Relaxed structures from a DFT study of the aqueous cleavage of the Si-O bond of Si(OSi(OH)3)2(OH)-OSi(OH)3 (a cluster model of SiO2) by HF2⁻; 3 further explicit waters

They can include metastable forms and fragments. Learned potentials proposed many of the starting structures.

The reactants' complex (2 F, 17 H, 16 O and 4 Si atoms, charge -1, singlet), relaxed in B3LYP-D4 in a continuum of water:
39
pbc="F F F"
O -1.158 3.274 -2.115
Si -1.566 2.667 -0.666
O -0.474 2.986 0.508
O -2.969 3.408 -0.278
O -1.784 1.05 -0.798
Si -1.38 -0.431 -0.277
O -2.689 -1.379 -0.342
O -0.2 -1.023 -1.241
Si 1.414 -1.054 -1.446
O 1.983 0.422 -1.849
O 2.19 -1.415 -0.053
O 1.639 -2.18 -2.609
O -0.811 -0.361 1.237
Si 0.073 0.174 2.492
O -0.419 1.649 2.981
O -0.135 -0.836 3.75
O 1.643 0.288 2.019
F 1.509 -3.577 1.241
F -0.207 -3.274 2.737
O -2.463 -3.487 1.284
O 0.524 1.785 -3.669
O 2.074 2.376 0.179
H -0.562 2.747 -2.702
H 0.5 2.817 0.321
H -3.318 3.315 0.62
H -2.649 -2.201 0.225
H 1.498 0.918 -2.56
H 1.968 -2.271 0.401
H 2.542 -2.384 -2.894
H -0.505 2.296 2.245
H -0.166 -1.793 3.493
H 1.947 -0.35 1.329
H 0.704 -3.43 1.951
H -2.388 -4.335 0.821
H -1.638 -3.415 1.822
H 0.023 1.174 -4.235
H 1.049 2.323 -4.284
H 2.092 1.769 0.949
H 2.109 1.759 -0.585

The products' complex (2 F, 17 H, 16 O and 4 Si atoms, charge -1, singlet), relaxed in B3LYP-D4 in a continuum of water:
39
pbc="F F F"
O -1.287 3.217 0.172
Si -0.992 1.698 0.666
O 0.6 1.301 0.651
O -1.609 1.585 2.164
O -1.703 0.658 -0.368
Si -2.044 -0.482 -1.439
O -2.165 -1.945 -0.77
O -1.019 -0.446 -2.686
Si 0.387 -0.049 -3.399
O 1.606 -0.96 -2.839
O 0.295 -0.22 -5.018
O 0.567 1.554 -3.089
O -0.471 -2.24 1.256
Si 1.123 -2.278 0.84
O 1.459 -1.044 -0.185
O 2.062 -2.286 2.162
O 1.407 -3.596 -0.081
F -3.488 -0.165 -2.066
F 1.518 -0.602 3.979
O 2.01 1.651 2.821
O -1.407 3.408 -2.503
O -0.956 -0.71 3.396
H -1.348 3.354 -0.813
H 1.16 1.492 1.468
H -1.406 0.76 2.68
H -1.587 -2.123 0.023
H 1.637 -1.071 -1.851
H 0.328 -1.108 -5.405
H 1.383 2.003 -3.357
H 1.172 -0.13 0.096
H 1.881 -1.626 2.906
H 1.304 -4.474 0.314
H -1.502 -1.05 4.12
H 2.962 1.708 2.649
H 1.874 0.784 3.303
H -2.256 3.067 -2.824
H -0.742 2.739 -2.782
H -0.738 -1.722 2.066
H -0.012 -0.65 3.743

An intermediate (2 F, 17 H, 16 O and 4 Si atoms, charge -1, singlet), relaxed in B3LYP-D4 in a continuum of water:
39
pbc="F F F"
O 2.775 -2.244 -0.848
Si 1.245 -1.896 -0.396
O 1.259 -1.606 1.228
O 0.364 -3.226 -0.763
O 0.691 -0.596 -1.175
Si 0.009 0.913 -1.026
O -0.53 1.707 -2.408
O -1.594 0.318 -0.775
Si -2.677 -0.826 -0.599
O -2.13 -2.214 0.117
O -3.292 -1.326 -2.024
O -3.811 -0.127 0.386
O 0.046 1.602 0.506
Si -0.853 1.429 1.845
O -0.222 2.345 3.036
O -2.411 1.905 1.748
O -0.787 -0.191 2.209
F 1.593 1.647 -1.317
F 2.444 2.02 3.182
O 3.256 0.092 2.045
O 3.818 0.345 -0.598
O -2.46 0.435 -3.9
H 3.358 -1.452 -0.852
H 0.471 -1.156 1.628
H -0.59 -3.117 -0.561
H 0.162 2.199 -2.873
H -1.917 -2.141 1.062
H -3.052 -0.736 -2.789
H -4.538 -0.656 0.747
H 0.755 2.29 3.143
H -3.021 1.282 1.295
H -1.191 -0.5 3.034
H 2.79 1.168 2.66
H 2.527 -0.554 1.866
H 3.594 0.309 1.138
H 4.62 0.735 -0.978
H 3.062 0.885 -0.932
H -1.747 0.911 -3.404
H -2.013 0.029 -4.657

An intermediate (2 F, 17 H, 16 O and 4 Si atoms, charge -1, singlet), relaxed in B3LYP-D4 in a continuum of water:
39
pbc="F F F"
O -0.717 2.639 2.691
Si 0.021 2.042 1.354
O 0.339 3.236 0.299
O 1.432 1.397 1.869
O -0.93 0.947 0.631
Si -1.439 -0.486 0.044
O -2.595 -1.345 0.853
O -0.568 -1.179 -1.161
Si 0.334 -1.135 -2.498
O -0.487 -0.781 -3.849
O 1.54 -0.033 -2.313
O 0.934 -2.664 -2.576
O -0.207 -1.399 1.272
Si 1.38 -1.888 1.032
O 2.174 -0.659 0.286
O 1.979 -2.231 2.499
O 1.485 -3.224 0.127
F -2.572 0.224 -1.016
F 1.6 -0.098 3.898
O -1.861 1.506 -3.304
O 0.504 2.617 -2.287
O -0.818 -0.963 3.717
H -1.617 2.988 2.607
H 0.379 3.013 -0.675
H 1.486 0.866 2.732
H -3.498 -1.159 0.557
H -1.02 0.054 -3.829
H 1.979 -0.123 -1.435
H 1.614 -2.882 -3.231
H 2.072 0.204 0.764
H 1.93 -1.467 3.147
H 1.324 -3.171 -0.84
H -1.47 -0.247 3.773
H -2.552 1.899 -3.859
H -2.312 1.169 -2.501
H 0.98 1.76 -2.315
H -0.375 2.399 -2.667
H -0.509 -1.279 2.251
H 0.061 -0.549 3.953
